Relaxed crystal structures

Rb3RhF6 (Fm-3m), relaxed in r2SCAN+rVV10:
{"group": "Fm-3m", "cell": {"a": 9.059}, "sites": [["Rb", "4a", 0, 0, 0], ["Rb", "8c", 0.25, 0.25, 0.25], ["Rh", "4b", 0.5, 0.5, 0.5], ["F", "24e", 0.2822, 0, 0]]}

Rb2NaRhF6 (Fm-3m), relaxed in r2SCAN+rVV10:
{"group": "Fm-3m", "cell": {"a": 8.405}, "sites": [["Na", "4a", 0, 0, 0], ["Rb", "8c", 0.25, 0.25, 0.25], ["Rh", "4b", 0.5, 0.5, 0.5], ["F", "24e", 0.2641, 0, 0]]}

Rb2AgRhF6 (Fm-3m), relaxed in r2SCAN+rVV10:
{"group": "Fm-3m", "cell": {"a": 8.617}, "sites": [["Ag", "4a", 0, 0, 0], ["Rb", "8c", 0.25, 0.25, 0.25], ["Rh", "4b", 0.5, 0.5, 0.5], ["F", "24e", 0.2692, 0, 0]]}

RbInSn2F6 (Fm-3m), relaxed in r2SCAN+rVV10:
{"group": "Fm-3m", "cell": {"a": 9.282}, "sites": [["Rb", "4a", 0, 0, 0], ["In", "4b", 0.5, 0.5, 0.5], ["Sn", "8c", 0.25, 0.25, 0.25], ["F", "24d", 0, 0.25, 0.25]]}

Rb2CuRhF6 (Fm-3m), relaxed in r2SCAN+rVV10:
{"group": "Fm-3m", "cell": {"a": 8.26}, "sites": [["Cu", "4a", 0, 0, 0], ["Rb", "8c", 0.25, 0.25, 0.25], ["Rh", "4b", 0.5, 0.5, 0.5], ["F", "24e", 0.2531, 0, 0]]}

Rb2CuIrF6 (Fm-3m), relaxed in r2SCAN+rVV10:
{"group": "Fm-3m", "cell": {"a": 8.334}, "sites": [["Cu", "4a", 0, 0, 0], ["Rb", "8c", 0.25, 0.25, 0.25], ["Ir", "4b", 0.5, 0.5, 0.5], ["F", "24e", 0.2545, 0, 0]]}

RbIn2AsF6 (F-43m), relaxed in r2SCAN+rVV10:
{"group": "F-43m", "cell": {"a": 9.09}, "sites": [["As", "4a", 0, 0, 0], ["In", "4b", 0.5, 0.5, 0.5], ["Rb", "4c", 0.25, 0.25, 0.25], ["In", "4d", 0.75, 0.75, 0.75], ["F", "24f", 0.2254, 0, 0]]}

Rb2AuRhF6 (Fm-3m), relaxed in r2SCAN+rVV10:
{"group": "Fm-3m", "cell": {"a": 8.691}, "sites": [["Au", "4a", 0, 0, 0], ["Rb", "8c", 0.25, 0.25, 0.25], ["Rh", "4b", 0.5, 0.5, 0.5], ["F", "24e", 0.2704, 0, 0]]}
